Relaxed structures: Pa-3 PdSb2(110) on Pnma TiSi(001)

2 cells of PdSb2(110) on 5 of TiSi(001), with [001] along [100]; the film is strained by +0.1% and −1.3% in the plane and +0.8% along its normal. The learned potential PET-MAD placed the film on the substrate, for up to three pairs of terminations. DFT then relaxed up to 6 Å on each side of the interface, with the rest of the substrate held and the rest of the film rigid, and the same atoms of each slab alone.

The interface (24 Pd, 48 Sb, 50 Si and 50 Ti atoms), relaxed in r2SCAN+rVV10:
172
Lattice="0 6.4998 0 -18.1347 0 0 0 0 40.32" pbc="T T F"
Si -15.416 0.216 7.38
Si -11.789 0.216 7.38
Si -8.162 0.216 7.38
Si -4.535 0.216 7.38
Si -0.908 0.216 7.38
Ti -17.23 1.908 7.478
Ti -13.604 1.908 7.478
Ti -9.977 1.908 7.478
Ti -6.35 1.908 7.478
Ti -2.723 1.908 7.478
Si -15.417 3.554 8.305
Si -11.79 3.554 8.305
Si -8.163 3.554 8.305
Si -4.536 3.554 8.305
Si -0.909 3.554 8.305
Ti -17.23 5.382 8.54
Ti -13.603 5.382 8.54
Ti -9.976 5.382 8.54
Ti -6.349 5.382 8.54
Ti -2.722 5.382 8.54
Ti -15.416 1.163 9.828
Ti -11.789 1.163 9.828
Ti -8.162 1.163 9.828
Ti -4.535 1.163 9.828
Ti -0.908 1.163 9.828
Si -17.229 2.981 9.863
Si -13.602 2.981 9.863
Si -9.975 2.981 9.863
Si -6.348 2.981 9.863
Si -2.721 2.981 9.863
Si -17.229 6.213 10.939
Si -13.602 6.213 10.939
Si -9.975 6.213 10.939
Si -6.348 6.213 10.939
Si -2.721 6.213 10.939
Ti -15.415 4.403 10.988
Ti -11.788 4.403 10.988
Ti -8.161 4.403 10.988
Ti -4.534 4.403 10.988
Ti -0.907 4.403 10.988
Ti -17.228 2.107 12.275
Ti -13.601 2.107 12.275
Ti -9.974 2.107 12.275
Ti -6.347 2.107 12.275
Ti -2.72 2.107 12.275
Si -15.415 0.286 12.358
Si -11.787 0.286 12.358
Si -8.161 0.286 12.358
Si -4.534 0.286 12.358
Si -0.907 0.286 12.358
Si -15.415 3.536 13.408
Si -11.787 3.536 13.408
Si -8.161 3.536 13.408
Si -4.534 3.536 13.408
Si -0.907 3.536 13.408
Ti -13.598 5.349 13.478
Ti -17.228 5.351 13.492
Ti -9.968 5.351 13.48
Ti -6.346 5.352 13.497
Ti -2.726 5.351 13.495
Ti -11.764 1.145 14.745
Ti -15.408 1.143 14.769
Ti -8.15 1.143 14.793
Ti -4.562 1.131 14.808
Ti -0.921 1.14 14.78
Si -13.593 2.96 14.846
Si -9.972 2.968 14.817
Si -17.227 2.958 14.862
Si -6.349 2.967 14.858
Si -2.738 2.96 14.866
Ti -11.78 4.419 15.934
Si -17.215 6.211 15.897
Si -13.567 6.23 15.873
Si -9.954 6.209 15.889
Si -6.371 6.175 15.932
Si -2.765 6.198 15.915
Ti -15.399 4.385 16.016
Ti -8.178 4.364 16.004
Ti -0.913 4.399 15.98
Ti -4.556 4.348 16.092
Ti -13.524 2.127 17.235
Ti -9.948 2.123 17.163
Si -15.382 0.261 17.284
Si -11.733 0.321 17.329
Si -0.924 0.257 17.253
Ti -17.203 2.128 17.275
Ti -6.351 2.094 17.262
Ti -2.815 2.113 17.283
Si -4.587 0.239 17.376
Si -8.166 0.256 17.404
Si -11.695 3.509 18.316
Si -8.115 3.397 18.409
Si -15.293 3.529 18.441
Si -1.014 3.508 18.362
Ti -17.207 5.273 18.441
Ti -13.463 5.332 18.382
Ti -9.954 5.251 18.41
Ti -6.389 5.262 18.488
Ti -2.791 5.305 18.47
Si -4.612 3.388 18.633
Pd -15.135 1.22 19.419
Pd -0.942 1.24 19.358
Pd -4.698 1.058 19.632
Pd -8.704 1.172 19.585
Sb -17.159 2.833 20.315
Sb -12.842 2.451 20.383
Sb -11.213 0.08 20.456
Sb -0.873 5.413 20.616
Sb -9.296 3.574 20.692
Sb -14.742 5.328 20.734
Sb -4.786 5.087 20.852
Sb -2.713 1.882 21.181
Sb -8.128 0.138 22.135
Sb -5.841 1.785 22.198
Pd -7.02 4.222 22.23
Pd -11.396 3.758 22.443
Pd -2.553 4.258 22.351
Sb -14.935 1.612 22.464
Pd -16.113 3.977 22.572
Sb -17.19 6.358 22.746
Sb -11.519 6.285 23.383
Sb -2.579 0.16 23.495
Sb -9.102 3.225 23.647
Sb -0.349 3.248 23.607
Pd -9.266 0.801 24.586
Pd -4.794 0.964 24.646
Sb -5.968 5.04 24.613
Pd -13.761 0.807 24.685
Sb -12.621 3.243 24.72
Sb -3.67 3.399 24.695
Pd -0.302 0.871 24.763
Sb -14.918 4.898 24.76
Sb -16.099 1.713 25.864
Sb -7.032 1.713 25.864
Sb -9.297 4.963 25.857
Sb -0.23 4.963 25.857
Sb -12.725 0.07 27.017
Sb -3.658 0.07 27.017
Sb -10.413 1.715 27.02
Sb -1.346 1.715 27.02
Pd -16.101 4.139 27.017
Pd -11.567 4.143 27.015
Pd -7.034 4.139 27.017
Pd -2.5 4.143 27.015
Sb -16.043 0.059 28.178
Sb -6.975 0.059 28.178
Sb -13.818 3.359 28.26
Sb -4.75 3.359 28.26
Sb -10.419 4.958 29.237
Sb -1.351 4.958 29.237
Pd -9.289 0.861 29.285
Pd -0.221 0.861 29.285
Sb -17.21 3.254 29.313
Sb -8.143 3.254 29.313
Pd -13.8 0.922 29.39
Pd -4.733 0.922 29.39
Sb -13.744 5.002 30.591
Sb -4.677 5.002 30.591
Sb -11.508 1.681 30.727
Sb -2.441 1.681 30.727
Pd -16.098 4.16 31.498
Pd -11.408 4.226 31.542
Pd -7.031 4.16 31.498
Pd -2.34 4.226 31.542
Sb -17.179 0.086 31.579
Sb -8.111 0.086 31.579
Sb -14.779 1.884 31.741
Sb -5.712 1.884 31.741
Sb -9.219 3.776 32.873
Sb -0.151 3.776 32.873
Sb -10.695 6.451 33.006
Sb -1.627 6.451 33.006

The strained slab of Pa-3 PdSb2(110) alone (24 Pd and 48 Sb atoms), relaxed in r2SCAN+rVV10:
72
Lattice="0 6.4998 0 -18.1347 0 0 0 0 26.88" pbc="T T F"
Sb -17.027 3.329 6.912
Pd -15.486 0.979 7.198
Pd -0.229 1.067 7.168
Pd -4.82 0.768 7.34
Sb -14.688 4.957 7.269
Sb -1.192 5.17 7.251
Sb -11.343 5.76 7.334
Sb -13.004 2.452 7.385
Sb -9.248 3.699 7.56
Sb -2.596 1.876 8.027
Sb -4.86 4.765 8.047
Pd -10.543 1.494 8.433
Sb -8.317 0.145 9.208
Sb -17.208 0.088 9.28
Pd -7.184 4.205 9.3
Pd -2.557 4.222 9.35
Sb -5.988 1.811 9.358
Pd -11.536 3.982 9.35
Pd -16.189 4.188 9.389
Sb -14.871 1.947 9.535
Sb -2.55 0.202 10.37
Sb -11.655 6.449 10.361
Sb -0.317 3.297 10.484
Sb -9.328 3.186 10.555
Pd -9.337 0.801 11.628
Pd -0.272 0.898 11.625
Pd -4.804 0.952 11.626
Sb -3.667 3.385 11.638
Sb -14.996 4.952 11.633
Sb -5.966 5.017 11.561
Pd -13.833 0.854 11.666
Sb -12.678 3.312 11.671
Sb -16.134 1.706 12.804
Sb -7.067 1.706 12.804
Sb -9.332 4.956 12.796
Sb -0.265 4.956 12.796
Sb -12.76 0.063 13.957
Sb -3.692 0.063 13.957
Sb -10.448 1.708 13.959
Sb -1.38 1.708 13.959
Pd -16.136 4.132 13.956
Pd -11.602 4.136 13.955
Pd -7.069 4.132 13.956
Pd -2.534 4.136 13.955
Sb -16.077 0.052 15.117
Sb -7.01 0.052 15.117
Sb -13.853 3.352 15.2
Sb -4.785 3.352 15.2
Pd -9.323 0.853 16.225
Pd -0.256 0.853 16.225
Sb -10.453 4.951 16.176
Sb -1.386 4.951 16.176
Pd -13.835 0.915 16.329
Pd -4.768 0.915 16.329
Sb -17.245 3.247 16.252
Sb -8.178 3.247 16.252
Sb -13.779 4.995 17.53
Sb -4.711 4.995 17.53
Sb -11.543 1.674 17.666
Sb -2.476 1.674 17.666
Pd -16.133 4.152 18.437
Pd -7.066 4.152 18.437
Sb -17.213 0.079 18.519
Sb -8.146 0.079 18.519
Pd -11.443 4.219 18.481
Pd -2.375 4.219 18.481
Sb -14.814 1.877 18.681
Sb -5.747 1.877 18.681
Sb -9.254 3.769 19.813
Sb -0.186 3.769 19.813
Sb -10.729 6.444 19.946
Sb -1.662 6.444 19.946

The interface (24 Pd, 48 Sb, 50 Si and 50 Ti atoms), relaxed in r2SCAN+rVV10:
172
Lattice="0 6.4998 0 -18.1347 0 0 0 0 40.32" pbc="T T F"
Si -15.416 0.216 7.216
Si -11.789 0.216 7.216
Si -8.162 0.216 7.216
Si -4.535 0.216 7.216
Si -0.908 0.216 7.216
Ti -17.23 1.908 7.314
Ti -13.604 1.908 7.314
Ti -9.977 1.908 7.314
Ti -6.35 1.908 7.314
Ti -2.723 1.908 7.314
Si -15.417 3.554 8.141
Si -11.79 3.554 8.141
Si -8.163 3.554 8.141
Si -4.536 3.554 8.141
Si -0.909 3.554 8.141
Ti -17.23 5.382 8.376
Ti -13.603 5.382 8.376
Ti -9.976 5.382 8.376
Ti -6.349 5.382 8.376
Ti -2.722 5.382 8.376
Ti -15.416 1.163 9.664
Ti -11.789 1.163 9.664
Ti -8.162 1.163 9.664
Ti -4.535 1.163 9.664
Ti -0.908 1.163 9.664
Si -17.229 2.981 9.699
Si -13.602 2.981 9.699
Si -9.975 2.981 9.699
Si -6.348 2.981 9.699
Si -2.721 2.981 9.699
Ti -15.415 4.403 10.824
Ti -11.788 4.403 10.824
Ti -8.161 4.403 10.824
Ti -4.534 4.403 10.824
Ti -0.907 4.403 10.824
Si -17.229 6.213 10.775
Si -13.602 6.213 10.775
Si -9.975 6.213 10.775
Si -6.348 6.213 10.775
Si -2.721 6.213 10.775
Ti -17.228 2.107 12.112
Ti -13.601 2.107 12.112
Ti -9.974 2.107 12.112
Ti -6.347 2.107 12.112
Ti -2.72 2.107 12.112
Si -15.415 0.286 12.194
Si -11.787 0.286 12.194
Si -8.161 0.286 12.194
Si -4.534 0.286 12.194
Si -0.907 0.286 12.194
Si -15.415 3.536 13.244
Si -11.787 3.536 13.244
Si -8.161 3.536 13.244
Si -4.534 3.536 13.244
Si -0.907 3.536 13.244
Ti -13.605 5.349 13.328
Ti -9.975 5.344 13.307
Ti -6.348 5.344 13.304
Ti -17.227 5.357 13.345
Ti -2.717 5.351 13.314
Ti -15.422 1.143 14.617
Ti -11.805 1.143 14.583
Ti -0.885 1.15 14.611
Ti -8.164 1.163 14.583
Ti -4.519 1.152 14.574
Si -17.218 2.967 14.726
Si -13.619 2.962 14.715
Si -9.977 2.968 14.703
Si -6.345 2.97 14.686
Si -2.702 2.974 14.69
Si -13.678 6.194 15.735
Si -9.933 6.22 15.684
Si -6.385 6.229 15.686
Si -2.655 6.218 15.717
Ti -11.812 4.384 15.82
Ti -8.153 4.412 15.82
Ti -4.522 4.417 15.784
Ti -0.864 4.409 15.848
Si -17.213 6.241 15.781
Ti -15.434 4.356 15.955
Si -11.792 0.228 16.958
Si -4.537 0.25 16.987
Ti -6.312 2.135 17.08
Ti -2.749 2.124 17.078
Ti -9.99 2.151 17.135
Si -8.162 0.354 17.192
Ti -13.608 2.147 17.159
Ti -17.21 2.151 17.191
Si -15.406 0.329 17.3
Si -0.899 0.343 17.261
Si -4.568 3.597 18.214
Ti -2.732 5.31 18.243
Si -0.962 3.43 18.282
Si -8.081 3.53 18.265
Si -11.773 3.602 18.311
Ti -17.244 5.282 18.255
Ti -13.602 5.342 18.349
Ti -9.931 5.332 18.256
Ti -6.326 5.428 18.257
Si -15.421 3.466 18.633
Sb -11.927 0.927 19.365
Sb -4.283 0.93 19.466
Sb -16.653 0.642 20.247
Pd -17.594 3.139 20.182
Pd -13.367 3.127 20.178
Sb -7.654 0.572 20.28
Pd -8.863 2.942 20.409
Pd -4.135 3.317 20.533
Sb -0.98 5.444 20.46
Sb -9.825 5.321 20.947
Sb -13.47 5.508 21.383
Sb -1.777 2.308 21.525
Sb -4.29 5.625 21.736
Sb -11.095 2.286 21.805
Sb -14.377 2.37 22.675
Sb -5.364 2.383 22.736
Sb -16.709 3.982 22.65
Sb -7.701 3.999 22.733
Pd -15.613 6.438 22.681
Pd -11.201 6.354 22.849
Pd -6.585 6.448 22.753
Pd -1.956 6.428 22.81
Sb -17.82 0.79 23.914
Sb -8.843 0.795 23.927
Sb -2.01 3.962 23.879
Sb -11.14 4.027 24.051
Sb -12.224 0.76 25.073
Sb -3.156 0.76 25.073
Pd -17.91 3.195 25.073
Pd -13.378 3.195 25.071
Pd -8.843 3.195 25.073
Pd -4.31 3.195 25.071
Sb -14.532 5.626 25.068
Sb -5.464 5.626 25.068
Sb -15.64 2.37 26.233
Sb -6.572 2.37 26.233
Sb -17.905 5.62 26.225
Sb -8.838 5.62 26.225
Sb -9.953 2.368 27.388
Sb -0.886 2.368 27.388
Sb -12.265 4.013 27.385
Sb -3.198 4.013 27.385
Pd -15.642 6.444 27.385
Pd -11.107 6.44 27.384
Pd -6.574 6.444 27.385
Pd -2.04 6.44 27.384
Sb -15.552 4.024 28.546
Sb -6.485 4.024 28.546
Sb -13.353 0.723 28.657
Sb -4.286 0.723 28.657
Pd -17.872 3.215 29.617
Pd -8.805 3.215 29.617
Sb -9.921 5.611 29.589
Sb -0.854 5.611 29.589
Sb -16.742 0.836 29.691
Sb -7.674 0.836 29.691
Pd -13.318 3.185 29.774
Pd -4.251 3.185 29.774
Sb -11.028 2.385 31.049
Sb -1.961 2.385 31.049
Sb -13.229 5.575 31.027
Sb -4.162 5.575 31.027
Pd -15.549 0.012 31.814
Pd -6.481 0.012 31.814
Sb -16.751 4.158 31.878
Sb -7.684 4.158 31.878
Pd -10.885 6.354 31.869
Pd -1.818 6.354 31.869
Sb -14.435 2.344 32.115
Sb -5.368 2.344 32.115
Sb -10.262 4.154 33.181
Sb -1.195 4.154 33.181

The strained slab of Pa-3 PdSb2(110) alone (24 Pd and 48 Sb atoms), relaxed in r2SCAN+rVV10:
72
Lattice="0 6.4998 0 -18.1347 0 0 0 0 28" pbc="T T F"
Sb -14.123 0.846 7.078
Sb -5.055 0.846 7.078
Sb -9.985 5.513 8.196
Sb -0.918 5.513 8.195
Sb -16.749 0.824 8.3
Sb -7.681 0.824 8.3
Pd -13.548 3.099 8.371
Pd -4.48 3.099 8.371
Pd -17.951 3.171 8.419
Pd -8.884 3.171 8.419
Sb -11.21 2.265 9.205
Sb -2.143 2.265 9.205
Sb -13.421 5.626 9.258
Sb -4.353 5.626 9.258
Sb -16.798 4.111 10.514
Sb -7.731 4.111 10.514
Pd -11.107 6.418 10.481
Pd -2.04 6.418 10.481
Sb -14.561 2.389 10.638
Sb -5.494 2.389 10.638
Pd -15.653 6.484 10.588
Pd -6.586 6.484 10.588
Sb -11.105 3.945 11.558
Sb -2.038 3.945 11.558
Sb -17.95 0.795 11.697
Sb -8.883 0.795 11.697
Sb -12.212 0.779 12.841
Sb -3.144 0.779 12.841
Pd -17.898 3.213 12.841
Pd -13.365 3.213 12.84
Pd -8.831 3.213 12.841
Pd -4.298 3.213 12.84
Sb -14.52 5.644 12.836
Sb -5.452 5.644 12.836
Sb -15.628 2.388 14.001
Sb -6.56 2.388 14.001
Sb -17.893 5.638 13.993
Sb -8.826 5.638 13.993
Sb -9.941 2.386 15.156
Sb -0.874 2.386 15.156
Sb -12.253 4.031 15.154
Sb -3.186 4.031 15.154
Pd -15.629 6.462 15.153
Pd -11.095 6.458 15.152
Pd -6.562 6.462 15.153
Pd -2.028 6.458 15.152
Sb -15.54 4.042 16.315
Sb -6.473 4.042 16.315
Sb -13.341 0.741 16.425
Sb -4.274 0.741 16.425
Pd -17.86 3.233 17.385
Pd -8.793 3.233 17.385
Sb -9.909 5.629 17.357
Sb -0.842 5.629 17.357
Sb -16.73 0.855 17.459
Sb -7.662 0.855 17.459
Pd -13.306 3.204 17.542
Pd -4.239 3.204 17.542
Sb -11.016 2.403 18.817
Sb -1.948 2.403 18.817
Sb -13.217 5.593 18.795
Sb -4.15 5.593 18.795
Pd -15.537 0.03 19.582
Pd -6.469 0.03 19.582
Sb -16.739 4.176 19.646
Sb -7.672 4.176 19.646
Pd -10.873 6.372 19.637
Pd -1.806 6.372 19.637
Sb -14.423 2.362 19.883
Sb -5.356 2.362 19.883
Sb -10.25 4.172 20.949
Sb -1.183 4.172 20.949

The interface (24 Pd, 48 Sb, 50 Si and 50 Ti atoms), relaxed in r2SCAN+rVV10:
172
Lattice="0 6.4998 0 -18.1347 0 0 0 0 38.4" pbc="T T F"
Si -15.416 0.216 6.654
Si -11.789 0.216 6.654
Si -8.162 0.216 6.654
Si -4.535 0.216 6.654
Si -0.908 0.216 6.654
Ti -17.23 1.908 6.752
Ti -13.604 1.908 6.752
Ti -9.977 1.908 6.752
Ti -6.35 1.908 6.752
Ti -2.723 1.908 6.752
Si -15.417 3.554 7.579
Si -11.79 3.554 7.579
Si -8.163 3.554 7.579
Si -4.536 3.554 7.579
Si -0.909 3.554 7.579
Ti -17.23 5.382 7.814
Ti -13.603 5.382 7.814
Ti -9.976 5.382 7.814
Ti -6.349 5.382 7.814
Ti -2.722 5.382 7.814
Ti -15.416 1.163 9.102
Ti -11.789 1.163 9.102
Ti -8.162 1.163 9.102
Ti -4.535 1.163 9.102
Ti -0.908 1.163 9.102
Si -17.229 2.981 9.136
Si -13.602 2.981 9.136
Si -9.975 2.981 9.136
Si -6.348 2.981 9.136
Si -2.721 2.981 9.136
Si -17.229 6.213 10.213
Si -13.602 6.213 10.213
Si -9.975 6.213 10.213
Si -6.348 6.213 10.213
Si -2.721 6.213 10.213
Ti -15.415 4.403 10.261
Ti -11.788 4.403 10.261
Ti -8.161 4.403 10.261
Ti -4.534 4.403 10.261
Ti -0.907 4.403 10.261
Ti -17.228 2.107 11.549
Ti -13.601 2.107 11.549
Ti -9.974 2.107 11.549
Ti -6.347 2.107 11.549
Ti -2.72 2.107 11.549
Si -15.415 0.286 11.632
Si -11.787 0.286 11.632
Si -8.161 0.286 11.632
Si -4.534 0.286 11.632
Si -0.907 0.286 11.632
Si -15.415 3.536 12.682
Si -11.787 3.536 12.682
Si -8.161 3.536 12.682
Si -4.534 3.536 12.682
Si -0.907 3.536 12.682
Ti -13.602 5.34 12.74
Ti -17.228 5.345 12.754
Ti -9.974 5.351 12.768
Ti -6.35 5.354 12.78
Ti -2.718 5.354 12.768
Ti -15.421 1.147 14.03
Ti -11.799 1.137 14.04
Ti -8.159 1.122 14.046
Ti -0.894 1.135 14.043
Ti -4.531 1.126 14.058
Si -17.224 2.97 14.122
Si -13.607 2.961 14.107
Si -9.975 2.959 14.136
Si -2.714 2.967 14.111
Si -6.351 2.961 14.154
Si -13.623 6.2 15.13
Si -17.216 6.209 15.168
Si -9.989 6.218 15.187
Si -6.344 6.205 15.221
Si -2.699 6.215 15.2
Ti -15.406 4.373 15.313
Ti -11.814 4.385 15.262
Ti -8.182 4.395 15.299
Ti -4.518 4.388 15.286
Ti -0.886 4.405 15.263
Ti -17.164 2.11 16.514
Ti -13.643 2.117 16.476
Ti -9.998 2.129 16.548
Ti -2.647 2.12 16.458
Si -15.398 0.307 16.62
Si -11.859 0.29 16.591
Ti -6.388 2.083 16.555
Si -8.194 0.281 16.658
Si -4.49 0.314 16.692
Si -0.85 0.289 16.685
Si -0.778 3.461 17.645
Si -4.552 3.398 17.674
Si -11.897 3.48 17.669
Ti -17.07 5.232 17.664
Ti -13.656 5.296 17.682
Ti -10.123 5.294 17.699
Ti -2.727 5.255 17.726
Si -15.36 3.393 17.846
Si -8.166 3.453 17.792
Ti -6.278 5.352 17.773
Sb -10.969 1.57 19.221
Sb -2.498 2.341 19.258
Sb -6.192 1.631 19.443
Sb -15.161 0.555 19.478
Pd -13.637 2.945 19.58
Sb -8.334 5.857 19.615
Sb -0.719 5.876 19.57
Sb -12.132 5.291 20.005
Pd -9.139 3.401 20.144
Pd -0.048 3.43 20.117
Pd -4.576 3.755 20.071
Sb -3.866 6.253 20.213
Sb -15.779 4.144 21.079
Sb -6.727 4.313 21.459
Sb -18.113 1.187 21.562
Sb -9.096 1.18 21.682
Sb -12.687 2.462 22.317
Pd -15.85 0.043 22.379
Pd -11.397 0.092 22.494
Pd -2.375 0.266 22.535
Sb -3.509 2.698 22.453
Sb -10.331 4.141 22.541
Sb -1.169 4.324 22.524
Pd -6.746 0.2 22.615
Sb -15.846 2.556 23.545
Sb -6.807 2.567 23.75
Sb -13.644 5.815 23.653
Sb -4.529 5.817 23.721
Sb -10.243 0.985 24.814
Sb -1.176 0.985 24.814
Pd -13.62 3.416 24.814
Pd -9.085 3.412 24.813
Pd -4.552 3.416 24.814
Pd -0.018 3.412 24.813
Sb -16.999 5.84 24.817
Sb -7.931 5.84 24.817
Sb -13.628 0.992 25.975
Sb -4.561 0.992 25.975
Sb -11.352 4.242 25.97
Sb -2.285 4.242 25.97
Pd -15.913 0.191 27.113
Pd -11.333 0.156 27.133
Pd -6.846 0.191 27.113
Pd -2.265 0.156 27.133
Sb -17.079 2.623 27.143
Sb -8.012 2.623 27.143
Sb -14.781 4.253 27.111
Sb -5.713 4.253 27.111
Sb -11.37 2.576 28.287
Sb -2.302 2.576 28.287
Sb -18.125 5.975 28.438
Sb -9.057 5.975 28.438
Sb -14.759 0.933 29.402
Sb -5.692 0.933 29.402
Pd -13.706 3.363 29.378
Pd -4.638 3.363 29.378
Pd -9.107 3.492 29.423
Pd -0.04 3.492 29.423
Sb -12.469 5.724 29.391
Sb -3.402 5.724 29.391
Sb -18.114 1.175 30.791
Sb -9.047 1.175 30.791
Sb -15.893 3.993 30.843
Sb -6.826 3.993 30.843
Pd -15.901 0.019 31.486
Pd -6.833 0.019 31.486
Pd -11.456 0.401 31.473
Pd -2.388 0.401 31.473
Sb -10.524 4.434 31.518
Sb -1.457 4.434 31.518
Sb -12.774 2.634 31.827
Sb -3.707 2.634 31.827

The strained slab of Pa-3 PdSb2(110) alone (24 Pd and 48 Sb atoms), relaxed in r2SCAN+rVV10:
72
Lattice="0 6.4998 0 -18.1347 0 0 0 0 26.88" pbc="T T F"
Sb -9.883 5.718 6.939
Sb -0.815 5.718 6.939
Sb -11.436 3.165 7.053
Sb -2.369 3.165 7.053
Sb -14.917 1.202 8.297
Sb -5.85 1.202 8.297
Sb -12.501 5.893 8.333
Sb -3.433 5.894 8.333
Pd -9.236 3.45 8.404
Pd -0.169 3.45 8.404
Pd -13.6 3.46 8.475
Pd -4.533 3.46 8.475
Sb -9.171 0.913 9.261
Sb -0.104 0.913 9.261
Sb -15.985 4.292 9.354
Sb -6.917 4.292 9.354
Pd -15.894 0.178 10.572
Pd -6.827 0.178 10.572
Sb -12.507 2.458 10.63
Sb -3.44 2.458 10.63
Pd -11.362 0.071 10.659
Pd -2.295 0.072 10.659
Sb -10.249 4.159 10.706
Sb -1.181 4.159 10.706
Sb -15.908 2.617 11.673
Sb -6.84 2.617 11.673
Sb -13.663 5.783 11.791
Sb -4.595 5.783 11.791
Sb -10.252 0.932 12.928
Sb -1.185 0.932 12.928
Pd -13.629 3.363 12.927
Pd -9.095 3.359 12.926
Pd -4.562 3.363 12.927
Pd -0.027 3.359 12.926
Sb -17.008 5.787 12.93
Sb -7.941 5.787 12.93
Sb -13.638 0.938 14.088
Sb -4.57 0.938 14.088
Sb -11.362 4.189 14.083
Sb -2.294 4.189 14.083
Pd -15.922 0.138 15.226
Pd -11.342 0.102 15.246
Pd -6.855 0.138 15.226
Pd -2.275 0.102 15.246
Sb -14.79 4.2 15.225
Sb -5.723 4.2 15.225
Sb -17.088 2.569 15.256
Sb -8.021 2.569 15.256
Sb -11.379 2.522 16.4
Sb -2.312 2.522 16.4
Sb -9.067 5.922 16.551
Sb 0.001 5.922 16.551
Sb -14.768 0.88 17.516
Sb -5.701 0.88 17.516
Pd -13.715 3.31 17.491
Pd -4.647 3.31 17.491
Pd -9.116 3.439 17.536
Pd -0.049 3.439 17.536
Sb -12.478 5.671 17.504
Sb -3.411 5.671 17.504
Sb -18.123 1.122 18.904
Sb -9.056 1.122 18.904
Sb -15.902 3.94 18.956
Sb -6.835 3.94 18.956
Pd -11.465 0.348 19.587
Pd -2.398 0.348 19.587
Sb -10.534 4.381 19.631
Sb -1.466 4.381 19.631
Pd -15.91 6.465 19.599
Pd -6.843 6.465 19.599
Sb -12.783 2.581 19.941
Sb -3.716 2.581 19.941
